Relaxed crystal structures

CaMn6P4 (P-6m2), relaxed in PBE:
{"group": "P-6m2", "cell": {"a": 6.874, "c": 3.442}, "sites": [["Ca", "1a", 0, 0, 0], ["Mn", "3j", 0.5341, 0.4659, 0], ["Mn", "3k", 0.2055, 0.7945, 0.5], ["P", "1c", "1/3", "2/3", 0], ["P", "3k", 0.8131, 0.1869, 0.5]]}

CaMn3Fe3P4 (P-6m2), relaxed in PBE:
{"group": "P-6m2", "cell": {"a": 6.709, "c": 3.508}, "sites": [["Ca", "1a", 0, 0, 0], ["Fe", "3j", 0.5357, 0.4643, 0], ["Mn", "3k", 0.2063, 0.7937, 0.5], ["P", "1c", "1/3", "2/3", 0], ["P", "3k", 0.8081, 0.1919, 0.5]]}

ZrMn6P4 (P-6m2), relaxed in PBE:
{"group": "P-6m2", "cell": {"a": 6.76, "c": 3.394}, "sites": [["Zr", "1a", 0, 0, 0], ["Mn", "3j", 0.536, 0.464, 0], ["Mn", "3k", 0.2019, 0.7981, 0.5], ["P", "1c", "1/3", "2/3", 0], ["P", "3k", 0.815, 0.185, 0.5]]}

LiMn3Fe3P4 (P-6m2), relaxed in PBE:
{"group": "P-6m2", "cell": {"a": 6.804, "c": 3.237}, "sites": [["Li", "1a", 0, 0, 0], ["Mn", "3j", 0.5387, 0.4613, 0], ["Fe", "3k", 0.2009, 0.7991, 0.5], ["P", "1c", "1/3", "2/3", 0], ["P", "3k", 0.8253, 0.1747, 0.5]]}

CaMn3Fe3GeP3 (P-6m2), relaxed in PBE:
{"group": "P-6m2", "cell": {"a": 6.942, "c": 3.44}, "sites": [["Ca", "1a", 0, 0, 0], ["Mn", "3j", 0.5404, 0.4596, 0], ["Fe", "3k", 0.1987, 0.8013, 0.5], ["Ge", "1c", "1/3", "2/3", 0], ["P", "3k", 0.8169, 0.1831, 0.5]]}
